Relaxed structures: Cmcm V2B3(111) on P63/mmc Pr(0001)

4 cells of V2B3(111) on 13 of Pr(0001), with [11-2] along [5-4-10]; the film is strained by +2.8% and −2.6% in the plane and +0.2% along its normal. The learned potential PET-MAD placed the film on the substrate, for up to three pairs of terminations. DFT then relaxed up to 6 Å on each side of the interface, with the rest of the substrate held and the rest of the film rigid, and the same atoms of each slab alone.

The strained slab of Cmcm V2B3(111) alone (120 B and 80 V atoms), relaxed in r2SCAN+rVV10:
200
Lattice="-1.8636 9.6834 0 -14.9086 -6.4556 0 0 0 23.04" pbc="T T F"
B -7.078 -2.168 6.491
B -11.271 -1.361 6.491
B -15.464 -0.554 6.491
B -4.748 6.708 6.491
V -4.804 -1.782 6.739
V -8.997 -0.975 6.739
B -6.822 -0.554 6.682
V -13.19 -0.168 6.739
B -11.016 0.253 6.682
B -15.209 1.06 6.682
V -2.474 7.094 6.739
B -4.493 8.322 6.682
B -10.329 -2.627 7.122
B -14.522 -1.82 7.122
B -3.807 5.443 7.122
B -8 6.25 7.122
B -10.608 -4.26 7.248
B -14.801 -3.453 7.248
B -4.085 3.809 7.248
B -8.278 4.616 7.248
V -12.542 -2.948 7.414
V -1.826 4.314 7.414
V -6.019 5.121 7.414
V -10.212 5.928 7.414
B -5.626 0.128 7.663
B -9.819 0.935 7.663
B -14.012 1.742 7.663
B -3.297 9.005 7.663
V -3.452 0.28 7.927
V -7.646 1.087 7.927
V -11.838 1.894 7.927
V -16.032 2.701 7.927
B -13.881 -4.7 7.985
B -3.166 2.563 7.985
B -7.359 3.37 7.985
B -11.552 4.177 7.985
V -1.164 1.533 8.122
V -5.357 2.34 8.122
V -9.55 3.147 8.122
V -13.743 3.954 8.122
B -9.258 -2.054 8.554
B -13.451 -1.247 8.554
B -2.735 6.016 8.554
B -6.928 6.823 8.554
V -7.018 -1.595 8.712
V -11.211 -0.788 8.712
V -15.404 0.019 8.712
V -4.688 7.282 8.712
B -4.811 -1.154 8.775
B -9.004 -0.347 8.775
B -13.197 0.46 8.775
B -2.481 7.722 8.775
B -12.769 -4.096 9.283
B -2.054 3.166 9.283
B -6.247 3.973 9.283
B -10.44 4.78 9.283
V -10.544 -3.64 9.444
V -14.737 -2.833 9.444
V -4.022 4.43 9.444
V -8.215 5.237 9.444
B -8.34 -3.205 9.511
B -12.533 -2.398 9.511
B -1.817 4.864 9.511
B -6.011 5.671 9.511
B -3.649 -0.571 9.926
B -7.842 0.236 9.926
B -12.035 1.042 9.926
B -16.228 1.849 9.926
V -1.454 -0.312 9.985
V -5.647 0.495 9.985
V -9.84 1.302 9.985
V -14.033 2.109 9.985
V -14.085 -5.558 10.174
V -3.369 1.704 10.174
V -7.562 2.511 10.174
V -11.755 3.318 10.174
B -1.177 1.964 10.257
B -5.37 2.771 10.257
B -9.563 3.578 10.257
B -13.756 4.385 10.257
B -7.21 -2.677 10.686
B -11.404 -1.87 10.686
B -15.597 -1.063 10.686
B -4.881 6.199 10.686
V -9.186 -1.439 10.765
V -13.379 -0.632 10.765
V -2.664 6.631 10.765
V -6.857 7.438 10.765
B -6.978 -0.989 10.88
B -11.171 -0.182 10.88
B -15.364 0.625 10.88
B -4.648 7.887 10.88
B -14.935 -3.904 11.417
B -4.219 3.359 11.417
B -8.412 4.166 11.417
B -12.606 4.973 11.417
V -12.717 -3.466 11.525
V -2.002 3.796 11.525
V -6.195 4.604 11.525
V -10.388 5.41 11.525
B -10.507 -3.024 11.621
B -14.7 -2.217 11.621
B -3.984 5.046 11.621
B -8.177 5.853 11.621
B -5.829 -0.385 12.024
B -10.022 0.421 12.024
B -14.215 1.228 12.024
B -3.5 8.491 12.024
V -3.638 -0.138 12.092
V -7.831 0.669 12.092
V -12.024 1.476 12.092
V -16.217 2.283 12.092
V -1.351 1.07 12.286
V -5.544 1.877 12.286
V -9.737 2.684 12.286
V -13.93 3.491 12.286
B -14.063 -5.137 12.355
B -3.348 2.125 12.355
B -7.541 2.932 12.355
B -11.734 3.739 12.355
B -9.382 -2.501 12.786
B -13.575 -1.694 12.786
B -2.859 5.569 12.786
B -7.052 6.376 12.786
V -7.172 -2.058 12.872
V -11.365 -1.251 12.872
V -15.558 -0.444 12.872
V -4.842 6.819 12.872
B -4.971 -1.618 12.974
B -9.164 -0.811 12.974
B -13.357 -0.004 12.974
B -2.641 7.259 12.974
B -12.914 -4.534 13.515
B -2.199 2.728 13.515
B -6.392 3.535 13.515
B -10.585 4.342 13.515
V -10.701 -4.094 13.593
V -14.894 -3.288 13.593
V -4.179 3.975 13.593
V -8.372 4.782 13.593
B -8.481 -3.651 13.738
B -12.674 -2.844 13.738
B -1.958 4.419 13.738
B -6.151 5.226 13.738
B -3.812 -1.043 14.12
B -8.005 -0.236 14.12
B -12.198 0.571 14.12
B -16.391 1.377 14.12
V -5.824 0.053 14.177
V -10.017 0.86 14.177
V -14.21 1.667 14.177
V -3.495 8.93 14.177
V -14.241 -6.028 14.364
V -3.525 1.234 14.364
V -7.718 2.041 14.364
V -11.912 2.848 14.364
B -1.31 1.515 14.461
B -5.503 2.322 14.461
B -9.696 3.129 14.461
B -13.889 3.936 14.461
V -9.386 -1.881 14.919
V -13.579 -1.074 14.919
V -2.863 6.189 14.919
V -7.056 6.996 14.919
B -7.393 -3.139 15.035
B -11.586 -2.332 15.035
B -15.779 -1.525 15.035
B -5.064 5.738 15.035
B -7.17 -1.456 15.205
B -11.363 -0.649 15.205
B -15.556 0.158 15.205
B -4.84 7.421 15.205
V -12.906 -3.973 15.61
V -2.191 3.289 15.61
V -6.384 4.096 15.61
V -10.577 4.903 15.61
B -15.091 -4.319 15.805
B -10.608 -3.482 15.794
B -14.801 -2.675 15.794
B -4.375 2.943 15.805
B -8.568 3.75 15.805
B -12.761 4.557 15.805
B -4.085 4.587 15.794
B -8.278 5.394 15.794
B -5.981 -0.76 16.218
V -3.835 -0.534 16.198
B -10.174 0.047 16.218
V -8.028 0.273 16.198
B -14.367 0.854 16.218
V -12.221 1.08 16.198
V -16.414 1.887 16.198
B -3.652 8.116 16.218
V -1.544 0.599 16.386
V -5.737 1.406 16.386
V -9.93 2.213 16.386
V -14.123 3.02 16.386
B -14.215 -5.637 16.534
B -3.499 1.625 16.534
B -7.692 2.432 16.534
B -11.885 3.239 16.534
